Relaxed structures from a DFT study of a Ge dangling bond (backed by three Ge) near the interface of HfO2 on Ge(001)

They can include metastable forms and reference structures, such as a clean host or a free molecule. Learned potentials proposed many of the starting structures, and made any amorphous part.

A periodic cell (Ge88H3Hf37O86, charge -1), relaxed in r2SCAN:
214
Lattice="11.3521 0 0 0 11.3521 0 -0.0988 -0.4446 27.7928" pbc="T T T"
Ge 11.074 8.848 0.402
Ge 0.419 2.483 0.48
Ge 8.193 5.539 0.515
Ge 5.886 7.97 0.482
Ge 8.748 0.036 0.644
Ge 2.715 0.06 0.596
Ge 5.156 3.255 0.667
Ge 3.348 5.033 0.66
Ge 9.85 7.061 1.654
Ge 7.1 9.819 1.704
Ge 4.241 1.392 1.942
Ge 1.319 9.921 1.942
Ge 10.113 1.431 2.039
Ge 1.507 4.115 1.954
Ge 6.974 4.124 2.047
Ge 4.242 6.918 1.954
Ge 11.315 5.633 3.147
Ge 8.507 8.439 3.236
Ge 5.693 11.235 3.211
Ge 2.789 8.431 3.26
Ge 8.53 2.767 3.36
Ge 2.817 2.695 3.458
Ge 5.673 5.619 3.473
Ge 0.026 11.283 3.489
Ge 7.108 1.27 4.704
Ge 9.944 4.251 4.715
Ge 1.379 6.987 4.67
Ge 4.251 9.854 4.686
Ge 4.245 4.151 4.816
Ge 7.117 7.074 4.777
Ge 9.894 9.818 4.758
Ge 1.433 1.33 4.902
Ge 2.796 5.593 6.145
Ge -0.013 8.393 6.136
Ge 5.704 2.711 6.152
Ge -0.02 2.805 6.197
Ge 8.53 5.641 6.177
Ge 5.66 8.463 6.168
Ge 2.878 11.236 6.219
Ge 8.495 11.247 6.172
Ge 4.303 1.324 7.62
Ge 9.903 1.344 7.585
Ge 1.423 4.203 7.62
Ge 7.107 4.166 7.56
Ge 4.216 7.015 7.562
Ge 9.947 7.022 7.63
Ge 1.407 9.801 7.574
Ge 7.093 9.854 7.614
Ge -0.013 -0.106 8.97
Ge 5.707 -0.088 9.047
Ge 2.865 2.764 9.011
Ge 8.523 2.787 9.018
Ge 0.005 5.6 9.044
Ge 5.647 5.578 8.958
Ge 2.794 8.391 9.018
Ge 8.531 8.46 9.043
Ge 1.404 1.323 10.36
Ge 7.127 1.358 10.443
Ge 7.082 6.986 10.367
Ge 4.235 9.821 10.384
Ge 4.26 4.199 10.468
Ge 9.975 4.166 10.463
Ge 1.371 7.022 10.505
Ge 9.959 9.878 10.508
Ge 2.812 -0.09 11.753
Ge 8.555 5.652 11.805
Ge 5.638 8.375 11.768
Ge 8.595 0.034 11.91
Ge 0.054 2.704 11.86
Ge 5.72 2.768 11.862
Ge 2.738 5.539 11.897
Ge -0.021 8.436 11.998
Ge 7.072 9.889 13.083
Ge 4.168 1.361 13.169
Ge 7.36 4.046 13.219
Ge 4.202 6.954 13.23
Ge 1.48 9.913 13.324
Ge 1.269 4.213 13.382
Ge 9.969 6.91 13.427
Ge 10.038 1.39 13.456
Ge 5.913 5.612 14.287
Ge 5.503 -0.202 14.431
Ge 8.222 8.318 14.532
Ge 3.174 8.711 14.615
Ge 2.614 2.565 14.655
Ge 9.297 3.394 14.731
O 6.766 7.204 14.697
Ge 0.263 0.084 14.87
Ge 11.012 5.262 14.995
O 4.37 9.979 15.232
O 1.491 1.331 15.508
H 6.301 0.455 15.573
O 5.821 5.187 16.014
O 3.522 2.842 16.115
O 2.549 8.448 16.217
O 7.984 8.786 16.247
O 2.973 5.633 16.348
O 10.876 10.79 16.305
O 8.811 2.97 16.425
O 8.43 5.902 16.672
Hf 6.547 7.096 16.841
O -0.053 7.916 17.026
O 4.923 8.043 17.187
O 4.279 0.514 17.307
O 8.021 0.484 17.449
Hf 1.776 6.888 17.411
O 5.769 3.006 17.481
Hf 7.485 4.153 17.461
Hf 3.959 4.4 17.525
Hf 3.967 9.782 17.542
O 2.038 10.641 17.531
Hf 2.384 1.313 17.664
Hf 6.151 1.076 17.925
O 0.207 5.65 17.94
Hf 0.202 9.72 18.013
O 2.166 3.329 18.087
Hf 8.129 9.812 18.127
Hf 9.783 6.727 18.203
O 6.065 10.251 18.189
Hf 9.682 1.572 18.428
O 5.792 5.605 18.362
O 0.461 1.217 18.538
O 7.58 7.683 18.515
O 9.817 10.914 18.78
O 2.764 5.674 18.877
O 1.832 8.325 18.877
O 9.818 8.634 18.869
O 8.001 2.687 18.996
O 10.422 3.471 18.974
O 8.282 5.228 18.969
Hf 0.869 4.26 19.275
O 3.918 9.879 19.561
O 2.846 1.124 19.718
O 5.712 0.957 19.831
O 4.214 3.757 19.84
Hf 6.744 6.415 19.922
O 0.522 10.215 20.047
O 7.729 10.183 20.11
O 10.176 6.152 20.183
Hf 9.021 3.993 20.467
O 5.938 8.15 20.496
Hf 5.722 10.228 20.55
Hf 0.961 0.864 20.616
O 10.058 1.354 20.577
Hf 2.388 9.096 20.731
O 1.235 2.876 20.817
Hf 3.371 5.432 20.828
Hf 4.39 2.077 20.855
Hf 9.58 10.389 20.901
O 1.209 5.447 20.998
O 7.802 5.402 21.333
O 3.318 7.357 21.313
O 5.33 5.776 21.47
O 10.428 3.9 21.903
Hf 10.958 6.757 21.92
O 9.531 8.582 21.89
O 4.156 9.542 22.023
O 1.999 10.843 21.957
O 8.039 2.993 22.07
O 0.884 8.325 22.122
O 5.42 0.314 22.196
O 10.883 -0.134 22.348
O 8.357 0.131 22.337
Hf 5.145 7.756 22.387
O 3.203 1.743 22.456
O 5.32 3.13 22.456
O 3.015 4.389 22.514
Hf 0.988 3.893 22.616
Hf 9.664 1.816 22.71
O 6.734 9.214 22.705
Hf 6.739 4.479 22.774
Hf 3.639 -0.129 23.267
O 9.521 6.442 23.338
O 0.348 2.046 23.38
O 6.763 6.698 23.362
Hf 0.587 9.885 23.432
O 0.62 5.725 23.52
Hf 8.373 8.213 23.619
Hf 6.806 -0.177 23.702
Hf 3.847 3.196 23.939
O 4.595 7.49 24.319
O 2.426 9.875 24.286
O 9.574 3.415 24.425
O 10.323 9.062 24.424
O 9.275 0.984 24.597
O 4.992 10.427 24.6
O 6.711 1.636 24.714
O 1.866 3.696 24.654
O 7.399 4.534 24.73
O 4.918 4.724 24.698
O 3.104 1.398 24.9
O 7.963 9.892 24.871
Hf 9.385 5.389 25.049
O 0.282 -0.138 25.124
Hf 1.132 1.723 25.221
Hf 6.089 6.311 25.275
Hf 1.452 5.734 25.43
O 8.123 7.004 25.453
Hf 3.681 8.887 25.539
Hf 8.25 2.465 25.603
Hf 9.704 10.638 25.572
O 2.183 7.531 25.669
O 11.007 5.746 26.163
O 11.201 2.475 26.647
O 5.237 7.815 26.637
O 8.639 4.118 26.949
O 2.629 4.962 26.892
H 0.297 8.058 26.877
O 8.5 0.599 26.973
H 5.533 2.423 27.045
O 3.39 9.952 27.228
O 1.577 0.88 27.583
O 6.7 6.057 27.6
O 9.855 9.784 27.57

A periodic cell (Ge88H3Hf37O86, charge -1), relaxed in r2SCAN:
214
Lattice="11.3521 0 0 0 11.3521 0 -0.0988 -0.4446 27.7928" pbc="T T T"
Ge 11.085 8.811 0.441
Ge 0.41 2.445 0.472
Ge 8.178 5.516 0.545
Ge 5.88 7.949 0.498
Ge 2.708 0.037 0.621
Ge 8.763 0.002 0.668
Ge 5.155 3.228 0.683
Ge 3.345 4.999 0.653
Ge 9.84 7.038 1.681
Ge 7.098 9.799 1.717
Ge 1.494 4.094 1.944
Ge 4.235 1.372 1.96
Ge 4.227 6.895 1.955
Ge 1.324 9.896 1.973
Ge 10.113 1.416 2.057
Ge 6.965 4.098 2.072
Ge 11.314 5.611 3.159
Ge 5.692 11.219 3.225
Ge 2.791 8.408 3.281
Ge 8.501 8.425 3.256
Ge 8.529 2.749 3.38
Ge 2.806 2.684 3.463
Ge 5.661 5.606 3.483
Ge 0.027 11.269 3.508
Ge 7.103 1.257 4.721
Ge 9.942 4.238 4.731
Ge 1.374 6.97 4.685
Ge 4.252 9.841 4.702
Ge 4.233 4.14 4.826
Ge 7.107 7.061 4.791
Ge 9.89 9.808 4.773
Ge 1.43 1.322 4.917
Ge -0.016 8.385 6.148
Ge 5.698 2.705 6.162
Ge -0.021 2.798 6.214
Ge 2.792 5.584 6.161
Ge 8.527 5.634 6.189
Ge 5.659 8.456 6.186
Ge 2.879 11.23 6.231
Ge 8.493 11.238 6.189
Ge 4.3 1.323 7.634
Ge 9.899 1.341 7.599
Ge 1.418 4.2 7.638
Ge 7.102 4.162 7.571
Ge 4.211 7.01 7.575
Ge 9.942 7.02 7.642
Ge 1.404 9.798 7.584
Ge 7.09 9.85 7.633
Ge -0.014 -0.106 8.981
Ge 2.866 2.766 9.025
Ge 8.52 2.787 9.03
Ge 5.646 5.578 8.97
Ge 2.793 8.392 9.028
Ge 5.708 -0.083 9.062
Ge 0 5.604 9.059
Ge 8.531 8.458 9.06
Ge 1.399 1.329 10.369
Ge 7.079 6.986 10.383
Ge 4.233 9.825 10.392
Ge 7.126 1.365 10.461
Ge 4.261 4.204 10.483
Ge 9.968 4.172 10.476
Ge 1.368 7.029 10.517
Ge 9.958 9.883 10.521
Ge 2.811 -0.081 11.756
Ge 8.547 5.653 11.825
Ge 5.641 8.387 11.778
Ge 8.598 0.043 11.925
Ge 0.055 2.718 11.867
Ge 5.723 2.778 11.882
Ge 2.739 5.55 11.906
Ge -0.021 8.447 12.012
Ge 7.071 9.903 13.099
Ge 4.163 1.37 13.174
Ge 4.197 6.975 13.235
Ge 7.352 4.059 13.258
Ge 1.478 9.938 13.332
Ge 1.271 4.226 13.389
Ge 9.966 6.92 13.435
Ge 10.04 1.411 13.465
Ge 5.898 5.637 14.306
Ge 5.501 -0.183 14.443
Ge 8.223 8.33 14.545
Ge 3.178 8.742 14.614
Ge 2.622 2.585 14.66
O 6.761 7.224 14.723
Ge 9.305 3.408 14.759
Ge 0.274 0.124 14.878
Ge 11.018 5.276 15.001
O 4.376 9.995 15.252
O 1.5 1.363 15.528
H 6.295 0.484 15.582
O 5.786 5.222 16.035
O 3.562 2.884 16.093
O 2.538 8.479 16.21
O 2.969 5.667 16.321
O 8.01 8.8 16.265
O 10.875 10.842 16.312
O 8.852 2.98 16.463
O 8.42 5.914 16.686
Hf 6.55 7.113 16.864
O 11.274 7.98 17.071
O 4.918 8.056 17.216
O 4.273 0.537 17.337
O 8.007 0.515 17.45
Hf 1.792 6.921 17.402
O 5.791 3.03 17.483
Hf 7.509 4.17 17.493
Hf 3.979 4.439 17.489
O 2.038 10.668 17.533
Hf 3.959 9.795 17.564
Hf 2.379 1.338 17.71
Hf 6.142 1.103 17.942
O 0.223 5.686 17.891
Hf 0.211 9.788 18.018
O 2.178 3.362 18.066
Hf 8.119 9.86 18.126
Hf 9.796 6.799 18.201
O 6.069 10.27 18.201
Hf 9.682 1.619 18.427
O 5.825 5.626 18.382
O 7.613 7.707 18.523
O 0.461 1.231 18.567
O 2.805 5.705 18.845
O 9.814 10.965 18.778
O 1.879 8.363 18.863
O 8.02 2.713 19.015
O 10.446 3.515 18.957
O 8.307 5.248 18.995
O 9.824 8.702 18.976
Hf 0.892 4.318 19.245
O 3.927 9.913 19.583
O 2.832 1.152 19.751
O 4.227 3.756 19.835
O 5.722 0.971 19.855
Hf 6.781 6.436 19.945
O 0.524 10.24 20.047
O 10.232 6.216 20.107
O 7.744 10.202 20.122
Hf 9.099 4.045 20.48
O 5.962 8.166 20.518
O 10.082 1.47 20.62
Hf 5.728 10.24 20.57
Hf 0.933 0.9 20.672
Hf 2.391 9.089 20.737
O 1.195 2.922 20.792
Hf 3.404 5.439 20.806
Hf 9.633 10.205 20.846
Hf 4.398 2.09 20.872
O 1.29 5.481 20.958
O 3.349 7.364 21.3
O 7.849 5.434 21.357
O 5.364 5.775 21.471
O 10.495 4.344 21.901
Hf 10.935 6.657 21.929
O 9.479 8.474 21.885
O 4.16 9.54 22.034
O 1.978 10.838 21.981
O 8.134 3.022 22.073
O 0.854 8.296 22.076
O 5.416 0.302 22.229
O 10.838 -0.239 22.306
O 8.331 0.072 22.386
Hf 5.15 7.749 22.405
O 3.196 1.737 22.452
O 5.349 3.12 22.49
O 3.042 4.379 22.494
Hf 0.998 3.933 22.583
Hf 9.573 1.655 22.69
Hf 6.778 4.478 22.779
O 6.728 9.178 22.763
O 0.301 2.031 23.241
Hf 3.62 -0.143 23.278
O 9.552 6.429 23.432
O 6.755 6.668 23.389
Hf 0.593 9.82 23.416
O 0.753 5.789 23.517
Hf 8.374 8.17 23.673
Hf 6.769 -0.24 23.756
Hf 3.824 3.195 23.94
O 4.581 7.471 24.331
O 2.438 9.795 24.261
O 10.327 9.018 24.425
O 9.588 3.402 24.457
O 9.381 0.944 24.645
O 1.817 3.669 24.612
O 4.973 10.43 24.634
O 6.809 1.584 24.735
O 7.379 4.524 24.738
O 4.869 4.702 24.754
O 3.03 1.375 24.878
O 7.984 9.87 24.913
O 0.319 -0.191 25.087
Hf 1.049 1.716 25.127
Hf 9.358 5.357 25.11
Hf 6.065 6.278 25.295
Hf 1.462 5.721 25.436
O 8.096 6.987 25.496
Hf 3.666 8.857 25.57
Hf 9.743 10.58 25.598
Hf 8.332 2.401 25.652
O 2.188 7.51 25.766
O 11.02 5.707 26.168
O 11.163 2.398 26.632
O 5.237 7.796 26.652
O 2.641 4.869 26.866
H 0.308 8.013 26.918
O 8.531 0.562 26.996
O 8.635 4.097 26.977
H 5.541 2.392 27.066
O 3.391 9.945 27.244
O 1.551 0.83 27.612
O 6.684 6.026 27.626
O 9.878 9.752 27.601

A periodic cell (Ge88H3Hf37O86, net moment 1 μB), relaxed in r2SCAN:
214
Lattice="11.3521 0 0 0 11.3521 0 -0.0988 -0.4446 27.7928" pbc="T T T"
Ge 11.077 8.847 0.407
Ge 0.417 2.49 0.475
Ge 8.194 5.539 0.514
Ge 5.888 7.972 0.485
Ge 8.75 0.036 0.649
Ge 2.713 0.065 0.594
Ge 5.153 3.26 0.668
Ge 3.34 5.034 0.666
Ge 9.851 7.061 1.657
Ge 7.098 9.825 1.706
Ge 4.238 1.398 1.943
Ge 1.319 9.928 1.943
Ge 10.112 1.439 2.038
Ge 1.502 4.119 1.962
Ge 6.972 4.129 2.047
Ge 4.239 6.924 1.952
Ge 11.316 5.641 3.156
Ge 8.506 8.444 3.235
Ge 5.692 11.244 3.212
Ge 2.79 8.44 3.258
Ge 8.53 2.775 3.36
Ge 2.814 2.698 3.461
Ge 5.671 5.626 3.47
Ge 0.024 11.291 3.488
Ge 7.106 1.282 4.704
Ge 9.939 4.259 4.72
Ge 1.382 7.002 4.673
Ge 4.249 9.864 4.687
Ge 4.243 4.16 4.813
Ge 7.113 7.082 4.774
Ge 9.892 9.828 4.755
Ge 1.429 1.337 4.903
Ge 2.8 5.605 6.143
Ge -0.013 8.411 6.136
Ge 8.494 -0.093 6.169
Ge 5.701 2.724 6.152
Ge -0.022 2.815 6.196
Ge 8.525 5.653 6.177
Ge 5.659 8.473 6.164
Ge 2.876 11.247 6.218
Ge 4.299 1.338 7.617
Ge 9.9 1.356 7.584
Ge 1.421 4.217 7.612
Ge 7.101 4.18 7.562
Ge 4.217 7.029 7.561
Ge 9.947 7.036 7.622
Ge 1.404 9.821 7.578
Ge 7.089 9.869 7.607
Ge -0.013 -0.082 8.978
Ge 5.7 -0.079 9.04
Ge 2.86 2.782 9.003
Ge 8.517 2.799 9.015
Ge 0.006 5.616 9.035
Ge 5.644 5.594 8.963
Ge 2.795 8.408 9.014
Ge 8.535 8.479 9.03
Ge 1.407 1.352 10.369
Ge 7.119 1.367 10.432
Ge 7.083 7.018 10.355
Ge 4.228 9.838 10.384
Ge 4.243 4.215 10.464
Ge 9.977 4.182 10.452
Ge 1.368 7.038 10.497
Ge 9.956 9.893 10.502
Ge 2.805 -0.075 11.758
Ge 5.693 2.766 11.839
Ge 8.553 5.668 11.781
Ge 5.635 8.393 11.763
Ge 8.584 0.041 11.898
Ge 0.041 2.73 11.873
Ge 2.74 5.578 11.903
Ge 0 8.47 11.989
Ge 7.052 9.921 13.076
Ge 4.161 1.371 13.174
Ge 7.309 4.08 13.159
Ge 4.208 6.98 13.235
Ge 1.485 9.933 13.342
Ge 10.052 1.357 13.443
Ge 1.327 4.202 13.404
Ge 9.92 7.004 13.399
Ge 5.902 5.625 14.295
Ge 5.504 -0.172 14.443
Ge 8.183 8.363 14.539
Ge 3.188 8.732 14.62
Ge 2.621 2.542 14.692
Ge 9.146 3.297 14.661
Ge 10.832 5.158 14.744
O 6.766 7.21 14.694
Ge 0.264 0.077 14.913
O 4.378 10.002 15.234
O 1.477 1.337 15.531
H 6.311 0.489 15.576
O 5.847 5.176 16.01
O 3.533 2.827 16.136
O 2.575 8.444 16.215
O 7.973 8.798 16.249
O 8.698 2.966 16.348
O 2.997 5.615 16.339
O 10.868 10.789 16.339
O 8.459 5.901 16.648
Hf 6.553 7.095 16.847
O -0.008 7.894 16.985
O 4.938 8.05 17.171
O 4.3 0.524 17.335
Hf 1.803 6.881 17.39
O 8.057 0.469 17.482
O 5.755 3.005 17.504
Hf 7.463 4.154 17.469
Hf 3.953 4.379 17.547
Hf 3.994 9.795 17.548
O 2.057 10.63 17.525
Hf 2.396 1.299 17.717
O 0.225 5.577 17.776
Hf 6.184 1.08 17.956
Hf 0.224 9.695 18.038
O 2.158 3.32 18.105
Hf 9.821 6.685 18.137
Hf 8.147 9.795 18.151
O 6.076 10.257 18.195
O 5.805 5.604 18.358
Hf 9.703 1.53 18.491
O 7.574 7.684 18.511
O 0.467 1.178 18.567
O 9.833 8.591 18.788
O 10.427 3.453 18.948
O 2.753 5.664 18.877
O 1.818 8.298 18.883
O 9.827 10.877 18.858
O 8 2.681 18.976
O 8.297 5.232 18.956
Hf 0.854 4.294 19.266
O 3.919 9.863 19.563
O 2.858 1.113 19.748
O 4.226 3.748 19.845
O 5.726 0.952 19.854
Hf 6.76 6.421 19.922
O 10.274 6.1 20.108
O 0.571 10.204 20.053
O 7.72 10.158 20.129
Hf 9.045 3.998 20.45
O 5.94 8.145 20.501
O 10.054 1.376 20.603
Hf 5.714 10.222 20.563
Hf 0.97 0.856 20.654
Hf 2.389 9.084 20.737
O 1.225 2.881 20.794
Hf 3.384 5.42 20.831
Hf 4.409 2.078 20.884
O 1.239 5.442 21.003
Hf 9.548 10.392 20.962
O 7.848 5.43 21.324
O 3.331 7.344 21.314
O 5.353 5.764 21.462
O 10.441 3.948 21.9
Hf 10.968 6.722 21.909
O 9.522 8.56 21.88
O 8.05 3.005 22.044
O 4.159 9.537 22.029
O 2 10.83 21.98
O 0.878 8.303 22.122
O 5.415 0.312 22.212
O 10.889 -0.145 22.358
O 8.353 0.136 22.351
Hf 5.147 7.748 22.392
O 3.196 1.744 22.463
O 5.333 3.136 22.485
O 3.037 4.387 22.521
Hf 1.008 3.888 22.604
Hf 9.656 1.831 22.731
O 6.737 9.207 22.715
Hf 6.766 4.49 22.753
Hf 3.635 -0.131 23.281
O 9.532 6.432 23.34
O 0.346 2.045 23.364
O 6.759 6.686 23.364
Hf 0.593 9.864 23.44
O 0.64 5.722 23.508
Hf 8.375 8.195 23.629
Hf 6.791 -0.198 23.727
Hf 3.852 3.199 23.964
O 4.593 7.483 24.323
O 2.429 9.86 24.294
O 9.549 3.398 24.413
O 10.32 9.052 24.423
O 9.282 0.974 24.606
O 1.863 3.686 24.649
O 4.993 10.421 24.611
O 6.711 1.618 24.731
O 7.38 4.531 24.714
O 4.877 4.72 24.778
O 3.1 1.389 24.906
O 7.965 9.88 24.88
Hf 9.372 5.378 25.049
O 0.286 -0.148 25.122
Hf 1.126 1.717 25.217
Hf 6.076 6.299 25.282
Hf 1.449 5.726 25.428
O 8.123 6.993 25.452
Hf 8.247 2.442 25.618
Hf 3.676 8.872 25.551
Hf 9.709 10.625 25.577
O 2.182 7.521 25.683
O 11 5.737 26.148
O 11.193 2.471 26.641
O 5.237 7.812 26.642
O 8.628 4.117 26.941
O 2.592 4.943 26.908
H 0.3 8.053 26.882
O 8.5 0.595 26.977
H 5.533 2.425 27.049
O 3.387 9.95 27.233
O 1.574 0.886 27.582
O 6.703 6.06 27.606
O 9.857 9.784 27.578

A periodic cell (Ge88H3Hf37O86, net moment 1 μB), relaxed in r2SCAN:
214
Lattice="11.3521 0 0 0 11.3521 0 -0.0988 -0.4446 27.7928" pbc="T T T"
Ge 0.377 2.404 0.479
Ge 8.207 5.501 0.545
Ge 5.906 7.925 0.487
Ge 11.144 8.76 0.495
Ge 2.688 0.014 0.642
Ge 3.345 4.978 0.582
Ge 5.157 3.209 0.669
Ge 8.835 11.291 0.658
Ge 9.853 7.021 1.72
Ge 7.12 9.783 1.715
Ge 1.491 4.094 1.903
Ge 4.226 6.87 1.925
Ge 4.237 1.359 1.958
Ge 1.342 9.88 2.029
Ge 10.109 1.389 2.086
Ge 6.966 4.086 2.062
Ge 11.334 5.598 3.178
Ge 5.709 11.216 3.23
Ge 2.82 8.387 3.3
Ge 8.511 8.421 3.28
Ge 8.524 2.738 3.39
Ge 2.807 2.691 3.45
Ge 5.661 5.598 3.475
Ge 0.037 11.265 3.546
Ge 7.105 1.255 4.749
Ge 9.949 4.226 4.744
Ge 1.394 6.967 4.715
Ge 4.271 9.834 4.719
Ge 4.236 4.141 4.835
Ge 7.104 7.054 4.803
Ge 9.895 9.809 4.808
Ge 1.442 1.337 4.935
Ge 5.703 2.716 6.188
Ge -0.012 2.803 6.245
Ge 2.813 5.586 6.197
Ge 8.534 5.633 6.202
Ge 0.002 8.395 6.18
Ge 5.673 8.456 6.216
Ge 2.892 11.238 6.245
Ge 8.503 11.245 6.228
Ge 9.911 1.351 7.645
Ge 7.113 4.174 7.609
Ge 4.235 7.014 7.625
Ge 1.414 9.825 7.625
Ge 4.301 1.334 7.658
Ge 1.423 4.212 7.67
Ge 9.949 7.023 7.66
Ge 7.1 9.851 7.67
Ge 0.002 -0.076 9.046
Ge 5.681 5.595 9.039
Ge 5.713 -0.065 9.085
Ge 2.874 2.787 9.055
Ge 8.535 2.807 9.079
Ge 0.005 5.621 9.091
Ge 2.799 8.404 9.065
Ge 8.556 8.464 9.092
Ge 1.401 1.398 10.439
Ge 4.239 9.849 10.418
Ge 7.126 1.383 10.496
Ge 4.262 4.216 10.531
Ge 9.983 4.206 10.537
Ge 7.142 6.998 10.463
Ge 1.36 7.048 10.562
Ge 9.968 9.884 10.572
Ge 2.814 -0.049 11.779
Ge 5.672 8.424 11.794
Ge 8.6 0.058 11.949
Ge 5.734 2.799 11.931
Ge 0.07 2.811 11.975
Ge 2.736 5.581 11.951
Ge 8.618 5.671 11.959
Ge -0.016 8.451 12.092
Ge 7.079 9.932 13.143
Ge 4.183 1.367 13.205
Ge 4.222 7.013 13.223
Ge 7.345 4.081 13.341
Ge 1.481 9.981 13.358
Ge 10.034 1.426 13.484
Ge 1.338 4.293 13.56
Ge 10.023 6.954 13.65
Ge 5.869 5.667 14.356
Ge 5.508 -0.169 14.499
Ge 8.197 8.346 14.595
Ge 3.21 8.785 14.577
Ge 2.64 2.561 14.686
O 6.723 7.259 14.793
Ge 0.249 0.154 14.898
Ge 9.245 3.345 14.854
Ge 10.992 5.17 15.275
O 4.398 9.995 15.313
O 1.454 1.409 15.543
H 6.283 0.518 15.638
O 5.7 5.265 16.085
O 3.527 2.856 16.163
O 2.525 8.474 16.152
O 2.941 5.684 16.288
O 8.033 8.772 16.331
O 10.788 10.942 16.344
O 8.809 2.929 16.558
O 8.354 5.877 16.686
Hf 6.479 7.122 16.923
O 0.092 5.541 17.073
O 11.276 8.028 17.118
Hf 1.786 6.983 17.316
O 4.844 8.035 17.313
O 7.963 0.512 17.423
O 4.218 0.555 17.391
O 1.985 10.724 17.44
O 5.759 3.051 17.497
Hf 3.885 4.423 17.485
Hf 7.471 4.198 17.576
Hf 3.874 9.793 17.598
Hf 2.32 1.398 17.723
Hf 6.092 1.115 17.942
O 2.024 3.425 18.028
Hf 0.195 9.897 18.018
Hf 9.718 6.895 18.081
Hf 8.069 9.905 18.128
O 6.039 10.273 18.2
Hf 9.651 1.632 18.32
O 5.869 5.611 18.445
O 7.633 7.678 18.545
O 0.395 1.212 18.57
O 2.015 8.467 18.748
O 2.623 5.742 18.809
O 9.762 11.02 18.831
O 10.373 3.532 18.868
O 7.943 2.668 19.018
O 9.78 8.756 18.965
O 8.408 5.264 19.075
Hf 0.732 4.444 19.235
O 10.791 6.301 19.647
O 3.922 10.013 19.607
O 2.758 1.196 19.755
O 4.155 3.783 19.752
O 5.689 0.984 19.868
Hf 6.812 6.419 20.011
O 0.557 10.273 20.01
O 7.719 10.206 20.135
Hf 8.997 3.821 20.499
O 5.985 8.165 20.541
O 10.017 1.655 20.65
Hf 5.715 10.254 20.602
Hf 0.872 0.969 20.718
O 1.147 3.029 20.662
Hf 2.404 9.124 20.691
Hf 4.346 2.12 20.823
Hf 3.367 5.453 20.757
Hf 9.615 10.087 20.801
O 1.318 5.511 21.005
O 3.348 7.383 21.225
O 7.816 5.292 21.375
O 5.326 5.761 21.465
O 10.476 4.513 21.67
O 9.421 8.311 21.733
Hf 10.933 6.655 21.803
O 0.836 8.288 21.98
O 4.16 9.539 22.023
O 1.959 10.851 21.976
O 10.81 -0.303 22.21
O 8.105 2.944 22.174
O 5.416 0.291 22.271
O 8.333 -0.057 22.424
O 3.161 1.733 22.399
O 2.997 4.367 22.448
Hf 5.122 7.733 22.4
O 5.3 3.071 22.461
Hf 0.94 3.981 22.513
Hf 9.493 1.521 22.678
Hf 6.712 4.434 22.844
O 6.708 9.156 22.812
O 0.301 1.987 22.98
Hf 3.603 -0.143 23.282
O 6.753 6.654 23.349
O 9.564 6.428 23.372
Hf 0.639 9.787 23.358
O 0.698 5.819 23.472
Hf 8.376 8.15 23.647
Hf 6.744 -0.287 23.81
Hf 3.732 3.18 23.886
O 2.497 9.674 24.163
O 4.584 7.446 24.33
O 10.338 8.985 24.311
O 9.778 3.443 24.465
O 1.699 3.645 24.53
O 4.952 4.66 24.586
O 9.789 0.958 24.681
O 7.209 1.515 24.7
O 7.454 4.561 24.735
O 4.955 10.481 24.684
O 2.858 1.354 24.789
O 8.055 9.884 24.915
Hf 0.834 1.687 24.97
O 0.457 -0.332 25.067
Hf 9.387 5.39 25.062
Hf 6.097 6.27 25.271
Hf 1.444 5.707 25.396
O 8.106 7.035 25.443
Hf 3.653 8.823 25.586
Hf 9.845 10.494 25.593
Hf 8.665 2.352 25.738
O 2.184 7.477 25.767
O 11.03 5.724 26.165
O 11.049 2.293 26.63
O 5.253 7.778 26.639
O 2.697 4.805 26.753
O 8.667 0.493 26.969
O 8.704 4.091 26.984
H 0.41 7.947 26.998
H 5.55 2.371 27.055
O 3.328 9.927 27.227
O 6.732 6.019 27.587
O 9.948 9.683 27.591
O 1.492 0.776 27.659
